Relaxed structures: amorphous Zr50Si26La24 oxide

A learned potential made each cell by melting and quenching, and DFT then relaxed it at 0 K.

A cell of the glass, with its volume free (La8O64Si9Zr17), relaxed in r2SCAN+rVV10:
98
Lattice="10.9608 0 0 0 10.9608 0 0 0 10.9608" pbc="T T T"
O 8.571 9.736 0.03
Si 5.525 0.978 0.336
La 7.578 5.339 0.542
O 3.801 4.611 1.142
O 6.884 0.624 1.187
O 10.919 0.632 1.217
La 2.498 2.463 1.166
O 9.995 5.056 1.254
O 4.041 8.989 1.438
Si 8.213 9.187 1.533
O 4.518 1.29 1.558
La 0.164 7.125 1.717
O 8.735 7.638 1.665
O 6.602 9.113 1.89
O 8.522 2.828 2.039
O 5.727 6.222 2.167
O 5.969 3.745 2.3
O 1.088 9.568 2.288
Si 4.776 4.917 2.432
Si 0.572 0.116 2.64
O 8.87 10.169 2.652
O 1.855 1.045 3.034
Zr 10.014 4.062 3.047
Zr 6.078 0.103 3.051
Si 7.285 3.159 3.085
O 2.107 7.048 3.131
Zr 3.082 8.849 3.062
O 1.212 3.583 3.262
O 10.802 5.779 3.611
O 3.781 4.806 3.684
O 6.826 1.791 3.817
O 8.022 4.446 3.823
O 4.253 10.762 3.881
O 10.708 0.481 4.015
La 6.793 7.479 3.97
O 4.548 7.984 4.151
Zr 1.812 5.415 4.3
O 6.941 9.975 4.597
Zr 9.051 10.323 4.711
Zr 1.129 2.047 4.831
O 9.025 8.3 4.835
O 10.362 3.261 4.979
O 2.502 9.464 5.093
Si 3.456 10.796 5.322
O 2.807 1.263 5.606
O 3.115 6.171 5.883
O 0.344 6.138 6.01
O 8.432 0.742 6.05
O 1.973 3.902 6.103
Zr 3.966 8.047 6.14
O 5.927 7.57 6.347
O 10.432 9.792 6.43
Zr 10.02 7.604 6.495
O 4.423 10.193 6.517
Zr 10.063 4.428 6.597
O 0.228 1.373 6.699
O 8.755 6 6.721
Si 3.023 4.91 6.925
O 6.333 1.805 7.149
Si 7.973 1.784 7.235
O 8.498 3.289 7.206
O 4.442 4.205 7.232
La 6.728 10.091 7.265
Si 0.235 10.844 7.406
O 1.812 10.64 7.707
O 2.894 8.227 7.817
O 8.325 8.393 7.901
La 6.851 6.352 8.087
O 3.975 1.22 8.285
O 0.072 4.109 8.274
O 10.895 7.788 8.337
O 2.553 5.524 8.375
Zr 5.179 2.742 8.538
O 8.177 0.876 8.578
La 1.702 2.242 8.556
O 5.287 8.991 8.746
Zr 3.54 10.247 8.762
O 10.694 10.933 9.02
Zr 1.693 7.446 9.282
O 5.715 4.824 9.617
Zr 9.17 8.154 9.731
O 3.415 3.223 9.803
O 9.164 6.189 9.823
O 2.379 9.173 10.142
Zr 10.573 4.54 10.216
Zr 3.789 5.177 10.159
O 2.284 0.695 10.348
O 6.063 2.115 10.282
O 8.742 3.644 10.283
O 3.997 7.14 10.283
O 7.005 7.462 10.33
O 5.017 10.642 10.455
O 0.613 2.891 10.674
O 1.296 5.928 10.662
O 0.041 8.449 10.718
Zr 0.808 10.385 10.684
La 8.728 1.448 10.806
Zr 5.31 8.556 10.855

A cell of the glass, with its volume free (La8O64Si9Zr17), relaxed in r2SCAN+rVV10:
98
Lattice="11.1063 0 0 0 11.1063 0 0 0 11.1063" pbc="T T T"
O 3.918 0.775 0.102
Zr 6.138 2.609 0.148
Zr 5.296 10.377 0.116
Zr 8.855 8.829 0.311
Zr 4.354 5.65 0.36
O 2.307 8.392 0.623
O 6.566 0.692 0.675
Zr 9.515 3.248 0.676
O 10.706 7.867 0.667
Zr 0.6 9.686 0.69
Si 1.89 3.505 1.125
O 6.332 5.258 1.237
O 2.873 4.752 1.274
O 8.36 7.024 1.292
O 7.084 9.323 1.277
O 0.395 4.059 1.433
O 7.677 2.706 1.611
Zr 10.414 6.07 1.724
O 10.074 1.703 1.938
Zr 6.34 7.489 1.867
O 4.518 9.643 1.935
O 9.833 9.891 1.944
O 4.991 2.697 1.963
O 4.328 6.979 2.069
O 2.254 2.416 2.341
La 8.093 0.493 2.453
O 9.337 4.559 2.615
O 1.431 9.725 2.564
O 1.164 6.655 2.668
Zr 2.718 8.129 2.703
Si 3.789 2.215 2.906
La 7.016 4.156 3.335
Si 4.682 10.351 3.395
O 3.905 0.68 3.498
O 6.802 6.649 3.609
La 10.889 2.606 3.86
O 6.208 10.623 3.861
La 10.75 9.295 4.05
O 3.921 3.203 4.199
O 10.12 6.831 4.175
O 7.853 2.125 4.327
O 4.041 9.147 4.277
O 2.01 7.88 4.746
O 8.482 9.072 4.684
O 10.369 0.377 4.831
Zr 0.976 6.174 4.755
O 1.39 4.138 4.868
O 3.271 5.645 5.025
Zr 8.168 6.997 5.064
Si 3.002 4.038 5.264
O 1.486 1.501 5.424
O 8.026 5.059 5.451
Zr 6.952 9.968 5.708
Zr 4.157 7.41 5.766
Si 8.198 2.088 5.921
O 6.172 8.074 5.868
Si 0.375 0.48 6.028
O 9.647 2.833 6.086
O 1.146 10.119 6.104
O 8.025 0.539 6.414
La 3.364 0.796 6.706
O 3.451 3.372 6.662
O 0.66 6.639 6.688
O 5.498 10.901 6.888
O 7.197 2.886 6.974
O 8.841 7.027 7.055
O 4.833 6.192 7.184
O 3.337 8.468 7.195
Zr 1.237 8.435 7.343
O 0.001 0.844 7.537
La 8.966 4.614 7.512
O 7.77 9.334 7.597
O 10.419 8.983 7.829
Si 8.979 8.329 8.047
La 5.309 4.049 8.052
Zr 6.954 0.471 8.394
La 5.773 7.925 8.589
O 7.107 5.609 8.734
O 2.816 1.153 8.786
O 8.646 0.939 9.179
O 5.847 1.852 9.296
O 1.523 8.57 9.343
Zr 10.566 0.771 9.43
O 8.577 7.812 9.579
O 6.524 10.053 9.676
O 3.43 6.691 9.977
O 4.081 9.197 9.957
O 10.516 2.554 10.203
Si 2.841 8.186 10.192
Si 2.603 1.217 10.376
O 4.921 4.116 10.35
O 7.781 3.677 10.461
O 10.1 10.168 10.513
O 1.31 0.241 10.731
Zr 7.672 5.713 10.678
O 2.162 2.724 10.844
O 6.019 7.178 10.879
O 9.69 5.291 11.052

A cell of the glass, with its volume free (La8O64Si9Zr17), relaxed in r2SCAN+rVV10:
98
Lattice="11.1033 0 0 0 11.1033 0 0 0 11.1033" pbc="T T T"
O 6.836 0.749 0.249
O 0.997 9.15 0.173
O 10.311 1.909 0.384
Si 0.198 4.888 0.353
O 6.232 9.006 0.556
O 3.564 9.177 0.582
O 9.443 10.072 0.637
La 3.872 4.343 0.693
Zr 10.424 8.115 0.757
O 4.038 1.051 0.946
O 1.435 0.514 1.085
O 8.145 3.355 1.096
Zr 10.408 0.41 1.803
Si 2.733 1.17 1.883
O 5.424 3.262 1.933
O 10.999 4.524 1.885
Zr 2.197 9.429 1.89
Zr 6.848 1.753 2.099
O 2.432 2.733 2.26
O 9.612 7.196 2.325
O 1.467 7.516 2.274
O 8.727 1.002 2.621
O 11.095 9.654 2.605
La 8.44 4.95 2.902
O 3.511 5.296 2.908
O 2.761 0.105 3.123
O 6.072 0.186 3.113
O 3.468 8.642 3.367
O 8.104 9.459 3.392
O 0.1 1.538 3.453
Zr 0.814 3.476 3.458
O 7.272 2.9 3.843
Zr 2.44 6.673 3.759
Zr 9.817 8.61 3.876
Si 6.86 10.242 4.046
La 5.035 3.666 4.38
O 10.026 3.994 4.364
O 1.083 5.345 4.44
O 6.526 5.506 4.509
O 5.919 8.966 4.576
Si 4.33 8.778 4.713
O 8.759 6.652 4.888
La 9.069 1.606 4.979
O 11.05 7.577 5.139
La 1.529 0.246 5.193
O 1.879 2.945 5.157
O 10.375 10.086 5.301
O 3.795 7.367 5.412
O 7.345 10.985 5.411
Zr 10.523 5.633 5.706
Si 7.491 5.975 5.714
O 3.843 9.885 5.802
O 4.375 2.329 6.097
O 0.003 1.736 6.297
O 8.326 4.712 6.427
Si 1.046 2.926 6.578
O 6.918 6.925 6.904
O 1.565 7.136 6.93
Zr 10.806 8.724 6.914
O 1.445 9.818 6.889
O 0.373 4.336 7.025
O 5.731 4.397 7.139
Zr 2.951 8.485 7.159
O 8.411 1.913 7.301
La 6.572 9.736 7.288
O 8.809 8.806 7.414
O 10.166 6.576 7.596
O 2.071 2.554 7.779
Zr 4.134 3.106 7.869
Zr 7.4 3.616 8.002
O 4.753 8.011 8.01
O 3.565 5.102 8.277
Zr 5.379 6.119 8.369
Si 8.912 1.152 8.674
Zr 8.49 7.195 8.668
O 5.914 2.337 8.757
La 1.299 5.924 8.779
O 10.444 0.865 8.87
O 7.347 5.39 9.044
O 0.113 8.716 8.962
O 7.918 11.006 8.97
O 6.875 8.388 9.234
O 2.593 8.175 9.297
O 5.086 10.427 9.333
O 2.05 10.74 9.438
O 8.476 2.492 9.661
Si 1.436 9.295 9.713
La 1.248 1.658 9.906
O 3.687 2.528 9.912
Zr 5.126 1.035 10.296
O 4.87 6.411 10.334
Zr 4.805 8.512 10.316
O 10.041 4.313 10.547
O 8.935 7.871 10.521
Zr 7.711 9.772 10.715
O 1.567 4.253 10.847
Si 9.199 2.998 11.043
O 0.23 6.442 10.999

A cell of the glass, with its volume free (La8O64Si9Zr17), relaxed in r2SCAN+rVV10:
98
Lattice="11.0448 0 0 0 11.0448 0 0 0 11.0448" pbc="T T T"
O 9.397 3.153 0.24
La 11.03 6.628 0.241
La 4.594 3.086 0.292
O 6.729 0.481 0.368
O 0.272 9.123 0.365
Zr 0.721 2.686 0.84
La 7.561 5.153 0.836
Zr 8.391 1.38 0.969
Si 5.562 10.693 1.137
O 6.406 7.202 1.165
O 6.803 2.881 1.49
O 9.127 6.971 1.483
O 9.143 10.25 1.454
O 2.516 2.595 1.637
O 0.587 4.705 1.66
O 2.852 7.941 1.718
O 4.586 0.788 1.766
Zr 7.881 8.508 1.791
O 10.597 1.446 1.922
O 4.324 5.053 2.098
Zr 0.008 10.425 2.166
O 6.124 9.671 2.277
O 2.231 10.472 2.355
La 4.978 7.356 2.926
Si 2.291 8.889 2.92
O 8.27 1.503 3.036
Zr 3.086 1.219 3.129
O 0.711 8.708 3.239
O 7.367 4.749 3.27
Si 0.631 4.847 3.312
Si 3.753 4.457 3.477
Zr 6.818 2.856 3.652
O 4.41 2.962 3.733
O 10.622 3.7 3.809
O 2.166 4.514 3.76
O 7.496 7.695 3.771
O 1.239 1.606 4.025
O 11.043 6.173 3.962
O 10.364 10.758 3.978
O 3.326 8.706 4.136
Zr 10.027 1.77 4.162
O 4.339 5.513 4.662
La 8.969 5.423 4.798
O 3.482 0.701 5.025
O 8.449 3.014 5.097
O 6.344 1.346 5.218
Si 7.443 8.385 5.245
O 8.339 9.746 5.406
O 5.947 8.931 5.576
La 10.822 8.889 5.641
O 6.026 3.886 5.69
Zr 1.567 1.16 5.987
O 10.584 1.474 6.133
Si 5.044 5.134 6.102
O 8.249 7.367 6.219
O 1.491 10.252 6.168
Zr 4.76 1.976 6.375
La 3.602 9.23 6.47
Zr 6.857 10.752 6.522
O 2.82 2.562 6.757
O 1.978 7.612 6.799
O 5.701 6.351 6.89
O 4.941 0.117 7.134
Zr 7.701 3.028 7.056
O 8.228 1.004 7.241
O 8.397 4.912 7.18
O 10.566 7.023 7.245
O 4.057 4.617 7.316
O 1.198 5.109 7.627
Si 1.052 6.727 7.781
O 5.979 2.578 7.903
Zr 10.017 0.92 8.17
Zr 8.697 6.648 8.194
O 7 9.6 8.198
O 1.04 1.484 8.257
O 10.277 10.026 8.28
Zr 2.378 3.769 8.432
O 9.336 2.921 8.574
Zr 5.062 5.768 8.908
O 2.618 10.525 9.008
O 6.933 6.854 9.238
O 4.404 7.683 9.236
O 1.325 7.124 9.351
Si 2.03 0.899 9.468
O 3.123 2.105 9.641
O 9.627 7.728 9.65
Zr 6.2 8.718 9.707
Si 9.902 3.746 9.825
O 3.415 4.794 9.791
O 9.392 5.272 9.839
O 0.506 3.659 9.999
O 9.326 0.652 10.157
Zr 9.684 9.625 10.236
O 6.005 4.58 10.25
La 2.668 8.802 10.481
O 1.151 0.887 10.843
O 7.78 9.06 10.852
O 4.856 9.769 11.017

A cell of the glass, with its volume free (La8O64Si9Zr17), relaxed in r2SCAN+rVV10:
98
Lattice="11.0571 0 0 0 11.0571 0 0 0 11.0571" pbc="T T T"
La 11.016 4.795 0.134
O 6.276 5.788 0.213
O 5.617 0.788 0.252
O 9.552 8.767 0.664
O 0.497 10.501 0.732
O 2.505 9.11 0.764
O 10.409 2.493 0.977
Zr 0.44 8.218 1.345
O 8.782 0.528 1.416
O 3.715 2.404 1.491
O 3.792 6.276 1.517
Si 4.834 1.209 1.579
La 7.4 9.701 1.706
O 5.276 8.45 1.771
Zr 3.263 4.356 1.909
O 10.266 6.325 1.934
La 1.679 1.221 2.041
O 7.749 3.456 2.032
Zr 5.779 6.47 2.012
O 3.979 11.044 2.235
O 1.314 3.773 2.275
O 5.344 4.362 2.431
O 7.7 7.283 2.544
Zr 9.323 2.177 2.591
O 5.908 1.748 2.696
Zr 3.525 9.142 2.763
O 1.812 7.949 2.882
Si 6.418 3.265 2.993
Si 9.296 7.121 2.96
O 10.134 8.533 3.109
O 11.032 1.437 3.681
O 2.924 4.887 3.99
O 2.098 10.341 4.002
O 8.414 1.101 4.137
O 5.013 6.579 4.106
O 9.96 3.54 4.164
O 7.612 9.603 4.208
O 2.532 2.154 4.266
Zr 1.124 3.679 4.317
O 4.641 9.292 4.437
O 6.697 3.54 4.545
O 9.171 6.574 4.493
La 0.703 8.522 4.843
Si 7.551 11.035 4.937
Si 3.784 5.882 4.997
O 6.017 0.433 5.117
La 6.793 7.618 5.388
Zr 2.021 0.68 5.513
O 0.491 5.218 5.477
Zr 9.958 1.479 5.63
Zr 9.43 4.867 5.626
Si 4.974 10.338 5.619
O 2.76 6.909 5.723
O 0.102 10.778 5.835
O 0.703 2.49 6.121
O 4.591 4.962 6.103
O 3.77 0.056 6.318
O 7.585 5.543 6.305
O 8.351 0.086 6.363
O 8.628 2.978 6.52
Zr 6.274 3.973 6.501
O 5.776 9.377 6.657
O 0.443 8.448 7.157
O 9.952 5.663 7.398
O 6.073 2.276 7.54
La 1.231 6.196 7.56
O 1.728 0.548 7.68
O 10.101 1.208 7.797
O 7.175 7.573 7.833
Zr 7.868 1.455 7.976
Zr 0.211 10.269 7.978
Zr 0.865 2.42 8.311
Zr 8.369 6.055 8.483
O 6.847 4.606 8.568
O 6.634 0.034 8.686
O 2.89 2.885 8.678
Zr 6.241 9.146 8.691
O 0.546 4.283 8.916
O 3.338 5.556 8.853
La 4.424 1.014 9.194
O 9.537 7.528 9.34
O 4.482 9.057 9.438
O 1.426 9.509 9.468
O 9.633 10.207 9.479
Si 3.441 4.115 9.62
O 8.261 2.117 9.893
O 0.444 1.468 9.974
O 4.908 3.526 10.095
Si 9.086 8.792 10.183
O 8.756 4.967 10.263
O 7.464 8.961 10.379
Zr 6.958 4.059 10.484
La 3.401 7.282 10.501
Zr 9.753 0.963 10.732
O 2.779 0.485 10.781
Si 1.84 10.264 10.82
O 2.563 4.385 10.994
O 1.045 6.926 11.023

A cell of the glass, with its volume free (La8O64Si9Zr17), relaxed in r2SCAN+rVV10:
98
Lattice="11.0296 0 0 0 11.0296 0 0 0 11.0296" pbc="T T T"
O 0.968 8.359 0.143
O 10.173 2.743 0.173
La 9.909 9.461 0.195
O 9.34 5.261 0.328
O 2.118 0.998 0.387
Zr 6.192 9.565 0.38
O 6.91 3.29 0.591
O 7.962 10.976 0.643
Zr 8.337 1.867 0.789
O 2.971 6.259 0.787
O 4.86 8.067 0.905
Zr 2.166 2.886 1.012
O 4.168 2.915 1.129
Si 10.121 4.088 1.128
Zr 0.972 6.638 1.14
O 0.62 4.472 1.464
Zr 7.259 5.103 1.455
O 5.247 5.472 1.62
O 7.937 8.703 1.675
O 10.244 7.585 2.031
O 5.865 10.39 2.14
O 9.039 3.682 2.262
Zr 3.863 7.098 2.538
O 9.858 10.92 2.58
O 7.604 1.543 2.708
Si 8.774 7.739 2.678
Zr 4.617 3.809 2.942
O 8.043 6.329 2.916
O 1.788 7.034 2.875
Zr 7.683 10.514 2.879
O 2.479 3.206 3
O 6.596 4.139 3.429
O 1.218 0.628 3.644
O 3.28 8.774 3.785
Si 10.643 0.459 3.91
O 3.959 5.49 3.978
O 5.542 7.708 3.963
O 8.641 8.605 4.045
O 4.623 2.04 4.055
Zr 8.164 2.926 4.193
O 9.984 1.907 4.364
Zr 2.536 1.86 4.567
O 7.248 10.779 4.837
Si 4.492 8.577 4.855
O 8.855 4.565 5.133
La 1.135 8.338 5.053
La 7.057 6.231 5.23
O 10.508 10.395 5.155
Zr 5.521 0.858 5.557
O 2.719 3.681 5.647
O 4.82 9.959 5.584
O 1.369 6.17 5.707
O 7.089 2.209 5.766
La 10.982 4.092 5.954
Zr 3.271 5.643 6
Zr 8.341 9.43 5.974
O 3.83 7.659 6.061
O 3.558 1.159 6.241
O 1.136 1.918 6.19
O 9.72 7.899 6.449
O 6.912 8.248 6.473
O 5.34 5.196 6.675
O 1.482 9.138 7.321
La 0.041 0.274 7.417
O 8.773 10.793 7.442
O 5.985 0.477 7.507
O 9.585 2.43 7.462
Zr 2.692 2.649 7.511
O 10.273 5.627 7.629
Zr 7.775 1.548 7.712
O 2.814 4.906 7.939
Si 9.724 7.124 7.87
O 4.7 2.917 7.997
O 7.163 3.765 8.043
Si 5.627 4.291 7.995
La 4.545 9.524 8.065
O 0.783 3.615 8.382
O 8.214 6.699 8.494
O 2.314 1.129 8.786
O 10.436 8.034 8.992
La 9.262 4.119 9.112
O 3.338 7.344 9.132
Si 1.729 4.715 9.165
Zr 1.531 8.188 9.182
O 5.793 7.893 9.275
O 5.255 4.915 9.447
Si 7.316 7.434 9.638
O 7.807 1.81 9.735
O 2.723 9.843 9.773
O 0.3 10.829 9.821
O 1.039 5.994 9.852
Si 1.878 0.17 10.042
O 7.93 8.828 10.13
La 5.273 2.087 10.231
O 5.311 10.804 10.159
O 2.506 3.78 10.262
Zr 4.591 6.521 10.514
O 6.977 6.407 10.865
